Relaxed structures: Rh(111) on MgTiO3(0001) (ilmenite structure)

The metal film is strained to fit the substrate, and the learned potential PET-MAD placed it. DFT then relaxed the substrate's upper half and the film's two nearest planes, with the rest of the film rigid.

The interface (16 Mg, 48 O, 52 Rh and 16 Ti atoms), relaxed in r2SCAN+rVV10:
132
Lattice="10.0866 0 0 5.0433 8.7353 0 0 0 27.2589" pbc="T T F"
Mg 2.519 1.453 5.5
Mg 7.562 1.453 5.5
Mg 5.041 5.821 5.5
Mg 10.084 5.821 5.5
O 5.7 1.501 5.789
O 10.744 1.501 5.789
O 3.491 3.042 5.79
O 8.534 3.042 5.79
O 5.932 4.185 5.789
O 10.975 4.185 5.789
O 8.222 5.869 5.789
O 13.265 5.869 5.789
O 6.013 7.41 5.79
O 11.056 7.41 5.79
O 8.453 8.553 5.789
O 13.497 8.553 5.789
Ti 2.52 4.366 6.62
Ti 7.563 4.366 6.62
Ti 5.041 8.733 6.62
Ti 10.085 8.733 6.62
Ti 5.042 2.91 7.114
Ti 10.085 2.91 7.114
Ti 7.563 7.278 7.114
Ti 12.607 7.278 7.114
O 4.322 1.392 7.987
O 9.365 1.392 7.987
O 6.716 3.046 7.987
O 11.76 3.046 7.987
O 4.088 4.293 7.987
O 9.131 4.293 7.987
O 6.844 5.76 7.987
O 11.887 5.76 7.987
O 9.238 7.413 7.987
O 14.281 7.413 7.987
O 6.609 8.661 7.987
O 11.653 8.661 7.987
Mg 2.522 1.456 8.915
Mg 7.565 1.456 8.915
Mg 5.043 5.824 8.915
Mg 10.086 5.824 8.915
Mg 5.045 0.011 9.472
Mg 10.082 0.003 9.47
Mg 2.53 4.364 9.471
Mg 7.558 4.356 9.473
O 3.225 0.017 10.412
O 0.963 1.513 10.449
O 6.042 1.541 10.401
O 3.364 2.74 10.393
O 8.471 2.786 10.446
O 5.724 4.451 10.383
O 3.426 5.936 10.449
O 8.518 5.859 10.442
O 5.85 7.144 10.438
O 8.302 0.079 10.475
O 10.847 4.431 10.478
O 10.921 7.167 10.461
Ti 5.044 2.912 11.259
Ti 10.129 2.891 11.34
Ti 7.53 7.255 11.296
Ti 12.597 7.319 11.342
Ti 2.572 1.412 11.778
Ti 7.572 1.522 11.802
Ti 4.992 5.795 11.78
Ti 10.077 5.828 11.779
O 4.227 1.58 12.545
O 6.618 2.887 12.547
O 4.302 4.285 12.542
O 6.612 5.982 12.617
O 9.042 7.082 12.645
O 6.92 8.645 12.639
O 6.925 0.042 12.693
O 9.213 1.666 12.708
O 1.608 2.705 12.672
O 9.545 4.307 12.714
O 11.655 6.121 12.717
O 14.106 7.114 12.716
Mg 12.519 4.4 13.014
Mg 5.041 8.713 13.003
Mg 7.64 4.442 13.075
Mg 10.096 8.651 13.064
Rh 6.874 0.711 15.248
Rh 9.52 1.49 15.229
Rh 10.244 4.127 15.244
Rh 11.196 6.707 15.243
Rh 13.869 7.393 15.217
Rh 2.179 2.142 15.254
Rh 4.913 2.759 15.291
Rh 5.723 5.456 15.287
Rh 8.461 6.223 15.291
Rh 6.544 8.167 15.272
Rh 4.076 0.129 15.422
Rh 7.601 3.358 15.402
Rh 3.056 4.792 15.44
Rh 8.436 0.283 17.365
Rh 1.013 0.986 17.366
Rh 3.713 1.716 17.41
Rh 6.434 2.238 17.411
Rh 9.2 2.994 17.429
Rh 11.856 3.67 17.388
Rh 4.622 4.328 17.422
Rh 7.279 5.028 17.391
Rh 9.978 5.683 17.388
Rh 12.684 6.389 17.427
Rh 5.322 7.053 17.374
Rh 10.758 8.332 17.379
Rh 8.013 7.682 17.457
Rh 2.595 0.529 19.483
Rh 5.311 1.201 19.483
Rh 8.026 1.872 19.483
Rh 10.742 2.544 19.483
Rh 3.371 3.216 19.483
Rh 6.087 3.888 19.483
Rh 8.802 4.56 19.483
Rh 11.518 5.232 19.483
Rh 4.147 5.904 19.483
Rh 6.862 6.576 19.483
Rh 9.578 7.248 19.483
Rh 12.294 7.92 19.483
Rh 15.009 8.592 19.483
Rh 4.147 0.081 21.67
Rh 6.862 0.753 21.67
Rh 9.578 1.425 21.67
Rh 2.207 2.097 21.67
Rh 4.923 2.768 21.67
Rh 7.638 3.44 21.67
Rh 10.354 4.112 21.67
Rh 2.983 4.784 21.67
Rh 5.699 5.456 21.67
Rh 8.414 6.128 21.67
Rh 11.13 6.8 21.67
Rh 13.845 7.472 21.67
Rh 6.474 8.144 21.67

The substrate's slab alone (16 Mg, 48 O and 16 Ti atoms), relaxed in r2SCAN+rVV10:
80
Lattice="10.0866 0 0 5.0433 8.7353 0 0 0 27.2589" pbc="T T F"
Mg 2.519 1.453 5.5
Mg 7.562 1.453 5.5
Mg 5.041 5.821 5.5
Mg 10.084 5.821 5.5
O 5.7 1.501 5.789
O 10.744 1.501 5.789
O 3.491 3.042 5.79
O 8.534 3.042 5.79
O 5.932 4.185 5.789
O 10.975 4.185 5.789
O 8.222 5.869 5.789
O 13.265 5.869 5.789
O 6.013 7.41 5.79
O 11.056 7.41 5.79
O 8.453 8.553 5.789
O 13.497 8.553 5.789
Ti 2.52 4.366 6.62
Ti 7.563 4.366 6.62
Ti 5.041 8.733 6.62
Ti 10.085 8.733 6.62
Ti 5.042 2.91 7.114
Ti 10.085 2.91 7.114
Ti 7.563 7.278 7.114
Ti 12.607 7.278 7.114
O 4.322 1.392 7.987
O 9.365 1.392 7.987
O 6.716 3.046 7.987
O 11.76 3.046 7.987
O 4.088 4.293 7.987
O 9.131 4.293 7.987
O 6.844 5.76 7.987
O 11.887 5.76 7.987
O 9.238 7.413 7.987
O 14.281 7.413 7.987
O 6.609 8.661 7.987
O 11.653 8.661 7.987
Mg 2.522 1.456 8.915
Mg 7.565 1.456 8.915
Mg 5.043 5.824 8.915
Mg 10.086 5.824 8.915
Mg -0.001 0 9.464
Mg 5.043 0 9.464
Mg 2.521 4.367 9.464
Mg 7.564 4.367 9.464
O 3.244 0.061 10.415
O 8.287 0.061 10.415
O 0.952 1.526 10.414
O 5.995 1.526 10.414
O 3.366 2.779 10.414
O 8.41 2.779 10.414
O 5.766 4.429 10.415
O 10.809 4.429 10.415
O 3.474 5.894 10.414
O 8.517 5.894 10.414
O 5.888 7.146 10.414
O 10.931 7.146 10.414
Ti 5.042 2.911 11.287
Ti 10.086 2.911 11.287
Ti 7.564 7.279 11.287
Ti 12.607 7.279 11.287
Ti 2.52 1.455 11.784
Ti 7.564 1.455 11.784
Ti 5.042 5.823 11.784
Ti 10.085 5.823 11.784
O 4.152 1.636 12.611
O 9.195 1.636 12.611
O 6.592 2.777 12.611
O 11.635 2.777 12.611
O 4.383 4.32 12.611
O 9.426 4.32 12.611
O 6.673 6.004 12.611
O 11.717 6.004 12.611
O 9.113 7.145 12.611
O 14.156 7.145 12.611
O 6.905 8.687 12.611
O 11.948 8.687 12.611
Mg -0.001 -0.001 12.899
Mg 5.042 -0.001 12.899
Mg 2.521 4.367 12.899
Mg 7.564 4.367 12.899

The strained film alone (52 Rh atoms), relaxed in r2SCAN+rVV10:
52
Lattice="10.0866 0 0 5.0433 8.7353 0 0 0 27.2589" pbc="T T F"
Rh 4.143 0.057 15.341
Rh 6.858 0.729 15.341
Rh 9.574 1.401 15.341
Rh 2.203 2.072 15.341
Rh 4.919 2.744 15.341
Rh 7.634 3.416 15.341
Rh 10.35 4.088 15.341
Rh 2.979 4.76 15.341
Rh 5.695 5.432 15.341
Rh 8.41 6.104 15.341
Rh 11.126 6.776 15.341
Rh 13.842 7.448 15.341
Rh 6.471 8.12 15.341
Rh 8.41 0.28 17.435
Rh 1.039 0.952 17.435
Rh 3.755 1.624 17.435
Rh 6.471 2.296 17.435
Rh 9.186 2.968 17.435
Rh 11.902 3.64 17.435
Rh 4.531 4.312 17.435
Rh 7.247 4.984 17.435
Rh 9.962 5.656 17.435
Rh 12.678 6.328 17.435
Rh 5.307 7 17.435
Rh 8.023 7.672 17.435
Rh 10.738 8.344 17.435
Rh 2.591 0.505 19.516
Rh 5.306 1.176 19.516
Rh 8.022 1.848 19.516
Rh 10.738 2.52 19.516
Rh 3.367 3.192 19.516
Rh 6.082 3.864 19.516
Rh 8.798 4.536 19.516
Rh 11.514 5.208 19.516
Rh 4.143 5.88 19.516
Rh 6.858 6.552 19.516
Rh 9.574 7.224 19.516
Rh 12.289 7.896 19.516
Rh 15.005 8.568 19.516
Rh 4.143 0.057 21.704
Rh 6.858 0.729 21.704
Rh 9.574 1.401 21.704
Rh 2.203 2.072 21.704
Rh 4.919 2.744 21.704
Rh 7.634 3.416 21.704
Rh 10.35 4.088 21.704
Rh 2.979 4.76 21.704
Rh 5.694 5.432 21.704
Rh 8.41 6.104 21.704
Rh 11.126 6.776 21.704
Rh 13.841 7.448 21.704
Rh 6.47 8.12 21.704
